Relaxed surfaces of MgAl2GeN4 (I-42m)

Miller indices refer to the conventional cell with roughly a = 4.5 Å, c = 8.8 Å. A slab's termination, or an adsorbate's site, needn't be the most stable one. Unless it was free, the lattice is the bulk crystal's, which may come from another functional.

A (110) slab (8 Al, 4 Ge, 4 Mg and 16 N atoms), relaxed in r2SCAN with the first 16 atoms held:
32
Lattice="5.3965 0 0 -1.6418 5.1407 0 0 0 25.5762" pbc="T T F"
N 4.472 0.675 10.343
Al 2.698 0 10.459
Al -0.821 2.57 10.459
N 0.953 3.246 10.575
Mg 0 0 12.05
N 1.931 0.703 12.05
Ge 1.877 2.57 12.05
N 3.672 3.087 12.05
N 0.953 3.246 13.526
Al 2.698 0 13.642
Al -0.821 2.57 13.642
N 4.472 0.675 13.758
Ge 0 0 15.233
N 1.795 0.516 15.233
Mg 1.877 2.57 15.233
N 3.809 3.274 15.233
N 0.903 3.282 7.129
N 4.438 0.7 7.388
Al -0.646 2.5 7.468
Al 1.177 4.995 7.468
Ge 5.395 0.001 8.84
Mg 1.883 2.566 8.786
N 1.78 0.539 8.871
N 3.783 3.281 8.871
N 4.462 0.683 16.719
Al 2.693 0.001 16.85
Al 4.573 2.575 16.85
N 0.932 3.261 16.985
Ge 2.07 2.43 18.165
N 1.873 0.697 18.374
N 3.66 3.145 18.374
Mg -1.614 5.12 18.403

A (102) slab (14 Al, 7 Ge, 7 Mg and 28 N atoms), relaxed in r2SCAN:
56
Lattice="4.5014 0 0 0 12.5306 0 0 0 23.9065" pbc="T T F"
N 0.87 4.699 7.14
Mg 0.121 0.022 7.238
N 1.215 1.659 7.244
N 1.119 10.841 7.298
N 1.04 7.77 7.356
Al 0.169 3.056 7.465
Ge 0.152 6.234 7.518
Al 0.17 9.361 7.51
Mg 2.24 4.612 8.745
N 3.265 9.352 8.705
Al 2.226 1.491 8.756
N 3.397 6.308 8.842
Al 2.248 7.786 8.821
Ge 2.22 10.94 8.754
N 3.423 2.978 8.858
N 3.298 12.449 8.858
N 1.041 1.479 10.304
Ge 4.492 3.011 10.41
Al 4.486 6.148 10.432
N 1.175 7.637 10.401
Mg 4.48 9.326 10.409
N 1.212 10.961 10.366
Al 4.495 12.43 10.354
N 1.035 4.575 10.468
N 3.263 6.135 11.865
N 3.453 12.276 11.95
Mg 2.245 1.414 11.953
N 3.453 3.083 11.957
Al 2.232 4.529 11.956
Ge 2.222 7.679 11.953
N 3.263 9.224 12.042
Al 2.232 10.83 11.951
N 1.035 10.784 13.438
N 1.212 4.398 13.541
Mg 4.48 6.032 13.498
N 1.175 7.722 13.505
Al 4.486 9.211 13.474
Ge 4.492 12.348 13.496
N 1.041 1.349 13.603
Al 4.495 2.929 13.552
N 3.298 2.909 15.048
N 3.423 12.381 15.049
Al 2.248 7.573 15.085
N 3.397 9.051 15.064
Al 2.226 1.337 15.151
Ge 2.22 4.419 15.153
N 3.265 6.007 15.202
Mg 2.24 10.746 15.161
Al 0.17 5.998 16.397
Ge 0.152 9.125 16.388
Al 0.169 12.303 16.441
N 1.119 4.518 16.608
N 1.04 7.589 16.551
N 1.215 1.169 16.662
Mg 0.121 2.806 16.668
N 0.87 10.66 16.767

A (103) slab (20 Al, 10 Ge, 10 Mg and 40 N atoms), relaxed in r2SCAN:
80
Lattice="4.5014 0 0 0 16.0726 0 0 0 26.525" pbc="T T F"
Ge 0.269 2.24 7.255
N 1.04 3.857 7.566
Al 0.233 5.407 8.028
N 3.211 14.631 8.025
N 1.166 6.938 8.11
N 2.708 11.279 8.115
Al 2.257 13.09 8.085
Mg 2.284 0.322 8.198
Mg 0.293 8.691 8.37
N 3.422 2.067 8.574
N 1.482 10.448 8.8
Al 2.299 3.548 8.927
Al 4.39 11.476 9.148
N 3.309 5.144 9.179
N 0.838 13.087 9.23
Ge 2.293 6.7 9.537
Ge 4.362 14.624 9.472
N 0.974 0.061 9.813
N 3.385 8.19 9.939
Al 4.485 1.646 10.133
Al 2.327 9.723 10.33
N 1.208 3.092 10.467
N 3.483 11.11 10.738
Mg 0.029 4.746 10.844
Mg 2.195 12.722 10.878
N 1.27 6.385 11.116
N 3.41 14.395 11.078
Al 2.207 15.831 11.294
Al 0.041 7.802 11.435
N 3.274 1.333 11.559
N 1.076 9.358 11.72
Ge 2.254 2.835 12.006
Ge 0.027 10.844 12.202
N 3.309 4.327 12.434
N 1.039 12.364 12.51
Al 2.274 5.917 12.649
Al 4.485 13.946 12.587
N 1.192 15.404 12.822
N 3.483 7.349 12.968
Mg 0.004 0.962 13.176
Mg 2.255 8.963 13.349
N 1.232 2.575 13.558
N 3.443 10.594 13.703
Al 0.023 4.008 13.876
Al 2.235 12.052 13.938
N 3.29 13.633 14.015
N 1.058 5.598 14.091
Ge 2.278 15.153 14.323
Ge 0.003 7.09 14.519
N 3.327 0.567 14.805
N 1.024 8.592 14.966
Al 2.292 2.123 15.09
Al 4.457 10.166 15.231
N 3.521 3.54 15.409
N 1.159 11.603 15.447
Mg 4.446 13.275 15.647
Mg 2.28 5.178 15.681
N 1.233 14.888 15.787
N 3.458 6.833 16.058
Al 0.077 0.202 16.195
Al 2.234 8.279 16.392
N 1.134 1.735 16.586
N 3.225 9.864 16.712
Ge 0.042 3.225 16.988
Ge 2.111 11.373 17.053
N 1.059 4.781 17.346
N 3.089 12.911 17.295
Al 2.139 14.522 17.377
Al 0.048 6.377 17.598
N 3.733 15.549 17.725
N 1.171 7.858 17.951
Mg 2.543 1.234 18.155
Mg 0.034 9.603 18.327
N 3.416 2.987 18.415
Al 0.006 12.908 18.44
N 0.457 14.718 18.411
Al 2.483 4.518 18.497
N 0.96 11.367 18.5
N 3.29 6.068 18.959
Ge 2.519 7.685 19.27

A (110) slab (12 Al, 6 Ge, 6 Mg and 24 N atoms), relaxed in r2SCAN with the first 16 atoms held:
48
Lattice="5.3965 0 0 -1.6418 5.1407 0 0 0 31.9422" pbc="T T F"
N 0.953 3.246 13.526
Al 2.698 0 13.642
Al -0.821 2.57 13.642
N 4.472 0.675 13.758
Ge 0 0 15.233
N 1.795 0.516 15.233
Mg 1.877 2.57 15.233
N 3.809 3.274 15.233
N 4.472 0.675 16.709
Al 2.698 0 16.825
Al -0.821 2.57 16.825
N 0.953 3.246 16.941
Mg 0 0 18.416
N 1.931 0.703 18.416
Ge 1.877 2.57 18.416
N 3.672 3.087 18.416
N 0.903 3.282 7.131
N 4.439 0.7 7.391
Al -0.643 2.499 7.475
Al 1.179 4.993 7.475
Mg 1.889 2.562 8.779
Ge -1.64 5.14 8.84
N 1.783 0.536 8.879
N 3.786 3.279 8.879
N 4.475 0.673 10.34
Al 2.699 0.002 10.474
Al 4.574 2.569 10.474
N 0.957 3.243 10.558
Mg 0 0 12.049
Ge 1.874 2.573 12.041
N 1.93 0.705 12.054
N 3.67 3.088 12.054
N 0.951 3.247 19.89
Al 2.697 0.002 20.009
Al 4.574 2.571 20.009
N 4.472 0.676 20.13
Ge 5.395 0.001 21.612
N 1.796 0.513 21.597
Mg 1.879 2.569 21.58
N 3.813 3.274 21.597
N 4.461 0.683 23.092
Al 2.693 0 23.215
Al -0.822 2.575 23.215
N 0.934 3.259 23.343
Ge 2.071 2.429 24.524
N 1.873 0.697 24.738
N 3.661 3.145 24.738
Mg -1.614 5.12 24.774

A (102) slab (22 Al, 11 Ge, 11 Mg and 44 N atoms), relaxed in r2SCAN with the first 26 atoms held:
88
Lattice="4.5014 0 0 0 12.5306 0 0 0 30.1685" pbc="T T F"
N 3.294 9.225 12.05
N 1.043 10.782 13.422
Al 0 2.93 13.519
N 1.207 4.399 13.536
Mg 0 6.062 13.519
N 1.207 7.726 13.502
Al 0 9.195 13.519
Ge 0 12.328 13.519
N 1.043 1.343 13.615
N 3.294 2.899 14.988
Al 2.251 1.313 15.084
Ge 2.251 4.445 15.084
Al 2.251 7.578 15.084
N 3.458 9.047 15.101
Mg 2.251 10.711 15.084
N 3.458 12.374 15.067
N 3.294 5.991 15.181
Mg 0 2.828 16.65
N 1.207 4.492 16.633
Al 0 5.961 16.65
N 1.043 7.548 16.553
Ge 0 9.094 16.65
Al 0 12.226 16.65
N 1.207 1.165 16.667
N 1.043 10.64 16.746
N 3.294 12.196 18.119
N 0.884 4.701 7.136
Mg 0.133 0.019 7.241
N 1.225 1.657 7.243
N 1.135 10.841 7.298
N 1.058 7.77 7.357
Al 0.184 3.057 7.458
Ge 0.168 6.236 7.517
Al 0.186 9.36 7.514
Mg 2.255 4.616 8.739
N 3.282 9.354 8.71
Al 2.239 1.49 8.752
N 3.435 2.979 8.848
N 3.415 6.309 8.842
Al 2.266 7.787 8.824
Ge 2.235 10.94 8.755
N 3.312 12.45 8.862
N 1.05 1.481 10.304
Ge 0.002 3.013 10.397
Al 0.003 6.152 10.434
N 1.198 7.636 10.403
Mg 0.001 9.324 10.419
N 1.228 10.963 10.364
Al 0.006 12.427 10.36
N 1.049 4.575 10.464
Mg 2.254 1.407 11.946
N 3.458 3.081 11.94
Al 2.247 4.539 11.945
N 3.285 6.134 11.868
Al 2.252 10.823 11.945
Ge 2.248 7.685 11.956
N 3.467 12.279 11.962
Ge 2.248 1.205 18.212
Al 2.247 4.352 18.223
N 3.458 5.81 18.229
Mg 2.254 7.483 18.223
N 3.467 9.142 18.207
Al 2.252 10.598 18.223
N 3.285 2.756 18.301
Al 0.003 2.739 19.734
N 1.049 4.316 19.704
Mg 0.001 12.097 19.75
N 1.198 1.255 19.765
Ge 0.002 5.877 19.772
Al 0.006 8.994 19.809
N 1.228 10.458 19.804
N 1.05 7.41 19.864
Al 2.266 1.104 21.345
N 3.415 2.582 21.326
N 3.435 5.912 21.32
N 3.312 8.971 21.306
Mg 2.255 4.275 21.429
Al 2.239 7.4 21.416
Ge 2.235 10.481 21.414
N 3.282 12.068 21.458
Ge 0.168 2.654 22.651
Al 0.184 5.833 22.711
Al 0.186 12.061 22.654
N 1.058 1.12 22.812
N 1.225 7.234 22.926
Mg 0.133 8.872 22.928
N 1.135 10.58 22.87
N 0.884 4.19 23.033
